Relaxed structures from a DFT study of Si on Ga's site at the threading edge (a-type) dislocation in GaN (P63mc)

They can include metastable forms and reference structures, such as a clean host or a free molecule. Learned potentials proposed many of the starting structures, and made any amorphous part.

The defect in the dipole's cell (Ga339N340Si, net moment 1 μB), relaxed in r2SCAN:
680
Lattice="27.1075 0 -0.0001 1.6682 27.6389 -0.0003 0 0 10.3674" pbc="T T T"
Ga 19.439 0.178 0.003
Ga 22.79 0.178 0.001
Ga 16.044 0.346 0.005
Ga 26.204 0.354 0.001
Ga 2.511 0.546 0.002
Ga 12.654 0.54 0.002
Ga 5.909 0.704 0.001
Ga 9.269 0.704 0.001
Ga 17.815 2.948 -0.001
Ga 21.126 2.892 -0.001
Ga 0.712 3.092 -0.001
Ga 14.458 3.106 -0.001
Ga 4.133 3.292 -0.001
Ga 7.597 3.471 0.001
Ga 24.291 8.41 -0.001
Ga 27.4 8.521 -0.001
Ga 22.708 11.165 0
Ga 25.766 11.25 0
Ga 21.183 13.94 -0.001
Ga 24.225 13.97 0.005
Ga 27.221 14.174 -0.001
Ga 19.705 16.775 0.004
Ga 25.678 16.882 0.007
Ga 1.535 17.162 0
Ga 4.568 17.339 0
Ga 21.291 19.267 0.048
Ga 18.433 19.789 0.006
Ga 26.99 19.872 0.005
Ga 15.411 19.979 0
Ga 2.949 20.053 0.001
Ga 12.326 20.112 0
Ga 6.067 20.154 0
Ga 9.203 20.173 0
Ga 17.311 22.637 0.003
Ga 4.37 22.846 -0.001
Ga 14.076 22.803 -0.001
Ga 7.612 22.914 -0.001
Ga 10.844 22.899 -0.001
Ga 22.774 25.018 0.016
Ga 19.282 25.237 0.019
Ga 26.269 25.249 0.003
Ga 15.9 25.415 0.003
Ga 2.574 25.45 0.001
Ga 5.931 25.594 0
Ga 9.247 25.641 0
Ga 12.556 25.577 0
Ga 20.405 22.551 0.116
N 21.301 19.519 1.838
N 21.16 8.393 1.948
N 24.292 8.417 1.948
N 18.037 8.456 1.947
N 27.403 8.534 1.947
N 14.947 8.597 1.945
N 3.333 8.747 1.938
N 11.932 8.811 1.934
N 6.16 9.155 1.89
N 9.117 9.197 1.884
N 19.648 11.214 1.939
N 22.707 11.181 1.94
N 25.757 11.269 1.941
N 16.616 11.352 1.94
N 1.655 11.47 1.939
N 13.625 11.557 1.936
N 4.586 11.782 1.923
N 10.691 11.833 1.92
N 7.634 11.928 1.917
N 21.189 13.965 1.931
N 24.213 13.997 1.937
N 18.184 14.101 1.933
N 27.202 14.195 1.937
N 15.205 14.316 1.936
N 3.059 14.469 1.935
N 12.228 14.534 1.933
N 6.098 14.632 1.931
N 9.181 14.652 1.931
N 22.708 16.702 1.885
N 19.727 16.823 1.928
N 25.665 16.897 1.937
N 16.772 17.073 1.932
N 1.519 17.182 1.94
N 13.776 17.267 1.938
N 4.558 17.352 1.939
N 7.641 17.419 1.939
N 10.728 17.39 1.938
N 24.092 19.547 1.866
N 18.409 19.814 1.929
N 27.005 19.885 1.943
N 15.398 19.993 1.939
N 2.955 20.06 1.943
N 12.32 20.119 1.943
N 6.068 20.156 1.945
N 9.2 20.176 1.945
N 20.511 22.445 1.941
N 24.963 22.478 1.937
N 28.237 22.693 1.948
N 22.789 0.149 1.971
N 19.442 0.151 1.972
N 16.046 0.318 1.969
N 26.204 0.319 1.965
N 2.509 0.512 1.965
N 12.652 0.512 1.966
N 5.907 0.682 1.97
N 9.266 0.685 1.97
N 17.817 2.927 1.964
N 21.126 2.874 1.963
N 24.442 2.915 1.964
N 0.712 3.061 1.963
N 14.457 3.081 1.964
N 4.131 3.259 1.968
N 11.051 3.282 1.968
N 7.595 3.462 1.982
N 19.517 5.634 1.957
N 22.765 5.622 1.957
N 16.256 5.723 1.959
N 26.036 5.689 1.959
N 2.257 5.844 1.963
N 12.942 5.89 1.962
N 5.677 6.115 1.974
N 9.529 6.164 1.972
N 17.299 22.626 1.95
N 4.375 22.834 1.952
N 14.064 22.796 1.953
N 7.611 22.904 1.953
N 10.838 22.892 1.953
N 22.783 24.977 1.989
N 19.287 25.202 1.98
N 26.276 25.215 1.968
N 2.577 25.421 1.961
N 15.895 25.393 1.963
N 5.93 25.572 1.961
N 9.243 25.624 1.962
N 12.552 25.56 1.962
Ga 19.462 2.006 2.594
Ga 22.785 2.006 2.593
Ga 16.102 2.155 2.595
Ga 26.16 2.157 2.593
Ga 2.461 2.347 2.596
Ga 12.714 2.351 2.596
Ga 5.893 2.537 2.599
Ga 9.296 2.543 2.599
Ga 21.136 4.719 2.592
Ga 17.866 4.772 2.591
Ga 24.413 4.759 2.592
Ga 0.628 4.894 2.593
Ga 14.558 4.917 2.592
Ga 4.022 5.09 2.598
Ga 11.174 5.118 2.596
Ga 7.587 5.322 2.636
Ga 19.578 7.475 2.592
Ga 22.733 7.462 2.593
Ga 25.887 7.527 2.593
Ga 16.441 7.563 2.592
Ga 1.901 7.666 2.595
Ga 13.346 7.711 2.592
Ga 4.932 7.876 2.595
Ga 10.344 7.919 2.591
Ga 21.167 10.227 2.592
Ga 18.09 10.294 2.591
Ga 24.257 10.251 2.593
Ga 15.052 10.44 2.59
Ga 27.323 10.369 2.593
Ga 3.227 10.584 2.589
Ga 12.06 10.649 2.586
Ga 6.146 10.947 2.587
Ga 9.143 10.98 2.585
Ga 19.649 13.041 2.589
Ga 22.707 13.003 2.59
Ga 25.762 13.094 2.593
Ga 16.632 13.191 2.587
Ga 1.658 13.305 2.589
Ga 13.649 13.399 2.586
Ga 4.622 13.593 2.59
Ga 10.677 13.641 2.588
Ga 7.646 13.725 2.589
Ga 21.186 15.779 2.58
Ga 24.226 15.808 2.591
Ga 18.181 15.933 2.585
Ga 27.228 16.021 2.59
Ga 15.216 16.16 2.585
Ga 3.087 16.294 2.591
Ga 6.117 16.448 2.591
Ga 12.221 16.36 2.589
Ga 9.179 16.468 2.59
Ga 22.664 18.495 2.567
Ga 19.799 18.675 2.57
Ga 25.639 18.708 2.587
Ga 16.851 18.917 2.585
Ga 1.483 19.014 2.593
Ga 13.826 19.102 2.589
Ga 4.538 19.179 2.591
Ga 7.641 19.246 2.59
Ga 10.748 19.218 2.59
Ga 18.891 21.613 2.575
Ga 26.709 21.7 2.588
Ga 15.638 21.819 2.584
Ga 2.798 21.885 2.587
Ga 12.427 21.95 2.587
Ga 6.013 21.986 2.588
Ga 9.222 22.008 2.588
Ga 20.953 24.16 2.615
Ga 24.603 24.286 2.598
Ga 17.535 24.445 2.587
Ga 28.04 24.513 2.59
Ga 14.184 24.628 2.589
Ga 4.291 24.665 2.589
Ga 7.599 24.74 2.59
Ga 10.884 24.728 2.59
Ga 22.773 26.869 2.595
Ga 19.37 27.025 2.6
Ga 26.203 27.054 2.592
Ga 15.974 27.225 2.594
Ga 2.514 27.252 2.593
Ga 5.908 27.413 2.593
Ga 12.595 27.402 2.592
Ga 9.256 27.469 2.593
Ga 7.651 8.442 2.715
Ga 23.758 21.214 2.686
N 19.582 7.474 4.54
N 22.733 7.463 4.54
N 25.88 7.528 4.539
N 16.452 7.557 4.537
N 1.884 7.66 4.534
N 13.37 7.697 4.531
N 4.901 7.853 4.523
N 10.383 7.891 4.519
N 7.657 8.152 4.509
N 21.168 10.219 4.534
N 24.26 10.243 4.535
N 18.089 10.281 4.533
N 15.049 10.42 4.531
N 27.327 10.358 4.534
N 3.237 10.566 4.529
N 12.054 10.628 4.526
N 6.163 10.903 4.505
N 9.132 10.94 4.501
N 19.646 13.026 4.527
N 22.712 12.992 4.528
N 25.769 13.085 4.532
N 16.622 13.169 4.528
N 1.675 13.286 4.53
N 13.634 13.375 4.528
N 4.639 13.569 4.522
N 10.663 13.617 4.52
N 7.647 13.703 4.516
N 21.191 15.761 4.519
N 24.222 15.807 4.53
N 18.176 15.911 4.52
N 27.237 16.004 4.527
N 15.204 16.133 4.528
N 3.098 16.275 4.53
N 12.21 16.339 4.528
N 6.122 16.433 4.528
N 9.175 16.453 4.527
N 22.659 18.492 4.475
N 19.783 18.633 4.5
N 25.63 18.699 4.524
N 16.841 18.887 4.527
N 1.478 18.998 4.537
N 13.821 19.084 4.534
N 4.537 19.169 4.536
N 7.639 19.238 4.536
N 10.744 19.207 4.536
N 23.616 21.292 4.529
N 18.819 21.602 4.532
N 26.693 21.703 4.547
N 15.63 21.816 4.546
N 2.794 21.888 4.545
N 6.011 21.99 4.545
N 9.221 22.011 4.545
N 12.425 21.951 4.545
N 19.461 2.024 4.559
N 22.788 2.028 4.558
N 16.106 2.174 4.558
N 26.163 2.189 4.555
N 2.461 2.382 4.558
N 12.714 2.381 4.56
N 5.894 2.561 4.568
N 9.294 2.565 4.568
N 21.138 4.731 4.55
N 17.869 4.785 4.551
N 24.412 4.777 4.55
N 0.623 4.919 4.551
N 14.567 4.933 4.551
N 4.017 5.119 4.56
N 11.18 5.143 4.56
N 7.591 5.333 4.593
N 20.989 24.161 4.582
N 24.612 24.309 4.568
N 17.536 24.471 4.557
N 28.038 24.535 4.556
N 14.184 24.646 4.554
N 4.289 24.684 4.553
N 10.883 24.742 4.552
N 7.598 24.756 4.552
N 22.778 26.886 4.57
N 19.381 27.033 4.567
N 26.208 27.089 4.558
N 2.516 27.286 4.556
N 15.974 27.255 4.558
N 5.91 27.44 4.558
N 12.593 27.426 4.559
N 9.255 27.491 4.559
Ga 19.438 0.167 5.187
Ga 22.788 0.173 5.184
Ga 16.053 0.33 5.188
Ga 26.205 0.356 5.185
Ga 2.512 0.547 5.185
Ga 12.655 0.539 5.186
Ga 5.909 0.704 5.185
Ga 9.269 0.705 5.185
Ga 17.816 2.945 5.183
Ga 21.124 2.889 5.183
Ga 24.442 2.938 5.182
Ga 0.712 3.093 5.183
Ga 14.461 3.102 5.182
Ga 4.133 3.293 5.183
Ga 11.054 3.312 5.182
Ga 7.597 3.471 5.184
Ga 19.518 5.64 5.18
Ga 22.763 5.629 5.181
Ga 16.262 5.73 5.178
Ga 26.032 5.701 5.179
Ga 2.25 5.858 5.175
Ga 12.952 5.897 5.172
Ga 5.68 6.139 5.171
Ga 9.528 6.194 5.169
Ga 18.039 8.447 5.181
Ga 21.159 8.387 5.182
Ga 24.29 8.411 5.182
Ga 27.399 8.523 5.183
Ga 14.954 8.581 5.181
Ga 3.329 8.727 5.182
Ga 11.944 8.788 5.178
Ga 6.197 9.099 5.161
Ga 9.093 9.142 5.157
Ga 19.643 11.201 5.182
Ga 22.707 11.169 5.183
Ga 16.609 11.334 5.18
Ga 25.763 11.256 5.184
Ga 1.667 11.449 5.181
Ga 13.618 11.533 5.178
Ga 4.611 11.753 5.176
Ga 10.676 11.804 5.174
Ga 7.639 11.904 5.173
Ga 21.185 13.954 5.177
Ga 24.214 13.989 5.179
Ga 18.174 14.087 5.177
Ga 27.22 14.174 5.183
Ga 15.192 14.293 5.178
Ga 3.081 14.445 5.181
Ga 12.214 14.512 5.179
Ga 6.11 14.615 5.18
Ga 9.178 14.636 5.179
Ga 22.684 16.735 5.176
Ga 19.727 16.826 5.164
Ga 25.674 16.883 5.177
Ga 16.765 17.051 5.178
Ga 1.533 17.16 5.183
Ga 13.769 17.248 5.18
Ga 4.568 17.338 5.183
Ga 7.644 17.409 5.182
Ga 10.724 17.377 5.182
Ga 21.278 19.605 5.234
Ga 24.052 19.561 5.163
Ga 18.422 19.792 5.166
Ga 26.994 19.876 5.177
Ga 15.407 19.981 5.181
Ga 2.952 20.053 5.184
Ga 12.324 20.112 5.183
Ga 6.068 20.154 5.184
Ga 9.202 20.173 5.184
Ga 24.942 22.479 5.166
Ga 17.31 22.638 5.189
Ga 28.233 22.704 5.18
Ga 4.375 22.846 5.183
Ga 14.071 22.804 5.183
Ga 7.613 22.914 5.183
Ga 10.842 22.899 5.183
Ga 22.769 24.996 5.194
Ga 19.309 25.174 5.196
Ga 26.274 25.253 5.187
Ga 15.904 25.414 5.185
Ga 2.577 25.453 5.185
Ga 5.932 25.595 5.184
Ga 9.247 25.641 5.184
Ga 12.556 25.578 5.184
Ga 20.565 22.308 5.259
N 26.201 0.315 7.149
N 2.508 0.511 7.149
N 17.817 2.927 7.148
N 21.126 2.873 7.147
N 24.441 2.914 7.147
N 0.711 3.06 7.147
N 14.457 3.08 7.148
N 19.518 5.634 7.141
N 22.765 5.622 7.141
N 16.257 5.723 7.143
N 26.036 5.689 7.143
N 2.256 5.845 7.146
N 12.943 5.889 7.146
N 21.161 8.395 7.132
N 24.291 8.419 7.132
N 18.038 8.458 7.131
N 27.401 8.536 7.13
N 14.947 8.597 7.128
N 3.333 8.747 7.122
N 11.933 8.811 7.118
N 6.16 9.155 7.074
N 9.117 9.197 7.068
N 19.652 11.221 7.123
N 22.707 11.187 7.124
N 25.753 11.276 7.124
N 16.616 11.35 7.123
N 1.654 11.47 7.122
N 13.626 11.557 7.12
N 4.586 11.783 7.107
N 10.692 11.833 7.104
N 7.634 11.929 7.1
N 21.202 13.987 7.112
N 24.203 14.017 7.115
N 18.183 14.094 7.115
N 27.201 14.195 7.121
N 15.206 14.317 7.121
N 3.057 14.47 7.119
N 12.228 14.534 7.116
N 6.098 14.633 7.115
N 9.181 14.652 7.114
N 19.719 16.8 7.093
N 22.721 16.826 7.144
N 25.672 16.893 7.11
N 16.775 17.076 7.119
N 1.517 17.183 7.123
N 13.777 17.267 7.121
N 4.556 17.353 7.123
N 7.641 17.42 7.122
N 10.728 17.39 7.122
N 21.37 19.362 7.124
N 24.001 19.454 7.134
N 18.439 19.81 7.105
N 26.972 19.879 7.121
N 15.407 19.993 7.123
N 2.944 20.059 7.127
N 12.323 20.119 7.128
N 6.064 20.156 7.129
N 9.2 20.176 7.129
N 20.557 22.411 7.141
N 24.941 22.445 7.128
N 17.312 22.62 7.144
N 28.227 22.685 7.136
N 4.372 22.832 7.137
N 14.067 22.795 7.138
N 7.61 22.903 7.138
N 10.839 22.891 7.138
N 2.574 25.418 7.145
N 15.897 25.39 7.148
N 5.929 25.571 7.145
N 9.243 25.623 7.146
N 12.553 25.559 7.146
N 19.443 0.148 7.156
N 22.788 0.146 7.155
N 16.047 0.314 7.152
N 12.653 0.511 7.15
N 5.907 0.682 7.154
N 9.267 0.685 7.154
N 4.131 3.258 7.152
N 11.052 3.281 7.152
N 7.595 3.461 7.165
N 5.676 6.115 7.157
N 9.529 6.164 7.156
N 22.782 24.973 7.17
N 19.29 25.19 7.158
N 26.269 25.204 7.153
Si 22.66 18.493 7.714
Ga 19.782 18.624 7.736
Ga 18.919 21.614 7.74
Ga 19.462 2.005 7.776
Ga 22.785 2.005 7.776
Ga 16.103 2.153 7.777
Ga 26.159 2.154 7.777
Ga 2.46 2.346 7.78
Ga 12.715 2.35 7.779
Ga 5.893 2.537 7.783
Ga 9.296 2.542 7.782
Ga 21.137 4.718 7.775
Ga 17.866 4.772 7.775
Ga 24.413 4.759 7.775
Ga 0.627 4.894 7.776
Ga 14.558 4.916 7.775
Ga 4.021 5.09 7.782
Ga 11.174 5.118 7.78
Ga 7.587 5.322 7.819
Ga 19.578 7.476 7.776
Ga 22.733 7.463 7.776
Ga 25.886 7.527 7.777
Ga 16.442 7.563 7.775
Ga 1.9 7.666 7.778
Ga 13.346 7.711 7.776
Ga 4.932 7.876 7.778
Ga 10.344 7.919 7.775
Ga 21.168 10.229 7.775
Ga 18.093 10.297 7.774
Ga 24.256 10.252 7.777
Ga 15.053 10.439 7.773
Ga 27.32 10.373 7.776
Ga 3.226 10.584 7.773
Ga 12.061 10.65 7.769
Ga 6.145 10.947 7.771
Ga 9.143 10.981 7.769
Ga 19.656 13.05 7.769
Ga 22.708 13.007 7.775
Ga 25.755 13.102 7.773
Ga 16.631 13.187 7.77
Ga 1.657 13.304 7.773
Ga 13.649 13.4 7.769
Ga 4.621 13.594 7.774
Ga 10.677 13.641 7.772
Ga 7.645 13.725 7.772
Ga 21.181 15.794 7.764
Ga 24.24 15.817 7.774
Ga 18.176 15.922 7.761
Ga 27.232 16.019 7.775
Ga 15.216 16.162 7.768
Ga 3.086 16.296 7.775
Ga 6.116 16.449 7.774
Ga 12.222 16.36 7.772
Ga 9.179 16.469 7.773
Ga 25.64 18.687 7.784
Ga 16.865 18.924 7.764
Ga 1.469 19.016 7.773
Ga 13.832 19.102 7.771
Ga 4.532 19.18 7.774
Ga 7.639 19.246 7.774
Ga 10.749 19.218 7.773
Ga 26.695 21.693 7.779
Ga 15.644 21.819 7.763
Ga 2.793 21.884 7.773
Ga 12.429 21.95 7.771
Ga 6.011 21.986 7.772
Ga 9.223 22.007 7.772
Ga 20.95 24.153 7.759
Ga 24.593 24.275 7.779
Ga 17.54 24.442 7.766
Ga 28.036 24.508 7.774
Ga 14.185 24.627 7.771
Ga 4.289 24.664 7.773
Ga 7.599 24.739 7.774
Ga 10.884 24.727 7.773
Ga 22.773 26.866 7.776
Ga 19.372 27.02 7.772
Ga 26.2 27.047 7.776
Ga 2.513 27.249 7.777
Ga 15.975 27.223 7.776
Ga 5.908 27.412 7.776
Ga 12.596 27.401 7.776
Ga 9.256 27.469 7.777
Ga 7.651 8.443 7.899
Ga 23.687 21.219 7.867
N 22.711 18.424 9.485
N 19.461 2.031 9.742
N 22.79 2.031 9.741
N 16.103 2.183 9.74
N 26.162 2.188 9.738
N 2.461 2.381 9.742
N 12.713 2.381 9.743
N 21.139 4.733 9.734
N 17.869 4.787 9.734
N 24.413 4.777 9.734
N 0.623 4.918 9.735
N 14.565 4.936 9.734
N 4.017 5.118 9.744
N 11.179 5.143 9.743
N 19.582 7.474 9.723
N 22.733 7.463 9.724
N 25.881 7.527 9.722
N 16.451 7.557 9.721
N 1.885 7.659 9.717
N 13.369 7.698 9.715
N 4.901 7.853 9.707
N 10.383 7.891 9.703
N 7.657 8.151 9.693
N 21.168 10.217 9.717
N 24.262 10.241 9.718
N 18.087 10.279 9.716
N 15.048 10.419 9.715
N 27.33 10.355 9.716
N 3.238 10.566 9.712
N 12.054 10.629 9.709
N 6.163 10.903 9.689
N 9.131 10.94 9.685
N 19.644 13.022 9.708
N 22.714 12.989 9.712
N 25.776 13.077 9.711
N 16.617 13.164 9.711
N 1.676 13.286 9.713
N 13.633 13.376 9.712
N 4.639 13.569 9.705
N 10.663 13.617 9.703
N 7.647 13.703 9.7
N 21.179 15.746 9.691
N 24.257 15.778 9.698
N 18.162 15.897 9.701
N 27.239 16.006 9.713
N 15.203 16.135 9.711
N 3.099 16.275 9.713
N 12.209 16.34 9.712
N 6.122 16.434 9.711
N 9.175 16.453 9.711
N 19.741 18.586 9.661
N 25.626 18.696 9.707
N 16.854 18.896 9.709
N 1.472 19 9.717
N 13.825 19.085 9.717
N 4.535 19.169 9.719
N 7.638 19.239 9.719
N 10.745 19.208 9.719
N 23.513 21.3 9.709
N 18.884 21.595 9.717
N 26.662 21.697 9.734
N 15.644 21.814 9.727
N 2.784 21.887 9.73
N 6.008 21.99 9.729
N 9.221 22.011 9.728
N 12.43 21.951 9.729
N 20.973 24.24 9.74
N 24.599 24.306 9.748
N 17.54 24.472 9.741
N 28.032 24.531 9.738
N 14.185 24.645 9.737
N 4.287 24.683 9.736
N 10.883 24.742 9.736
N 7.598 24.755 9.736
N 19.373 27.064 9.743
N 26.205 27.086 9.741
N 2.514 27.283 9.739
N 15.973 27.256 9.742
N 5.909 27.439 9.742
N 12.593 27.426 9.742
N 9.255 27.49 9.742
N 5.894 2.561 9.752
N 9.294 2.565 9.752
N 7.591 5.333 9.777
N 22.779 26.897 9.753
Ga 6.197 9.098 10.345
Ga 9.093 9.142 10.34
Ga 22.712 16.657 10.337
Ga 24.05 19.583 10.319
Ga 24.896 22.47 10.349
Ga 24.443 2.939 10.366
Ga 11.053 3.313 10.366
Ga 19.518 5.64 10.364
Ga 22.764 5.63 10.364
Ga 16.261 5.73 10.361
Ga 26.033 5.7 10.363
Ga 2.251 5.857 10.359
Ga 12.951 5.898 10.356
Ga 5.68 6.139 10.355
Ga 9.527 6.194 10.352
Ga 18.038 8.446 10.365
Ga 21.159 8.386 10.366
Ga 14.953 8.581 10.364
Ga 3.329 8.727 10.366
Ga 11.944 8.788 10.362
Ga 19.642 11.197 10.365
Ga 16.607 11.331 10.364
Ga 1.668 11.449 10.365
Ga 13.618 11.534 10.361
Ga 4.611 11.754 10.36
Ga 10.675 11.805 10.357
Ga 7.639 11.904 10.357
Ga 18.168 14.074 10.364
Ga 15.191 14.293 10.361
Ga 3.081 14.446 10.365
Ga 12.214 14.512 10.363
Ga 6.11 14.616 10.363
Ga 9.177 14.636 10.362
Ga 16.762 17.054 10.36
Ga 13.768 17.248 10.365
Ga 7.644 17.41 10.366
Ga 10.724 17.377 10.366
Ga 28.217 22.7 10.362
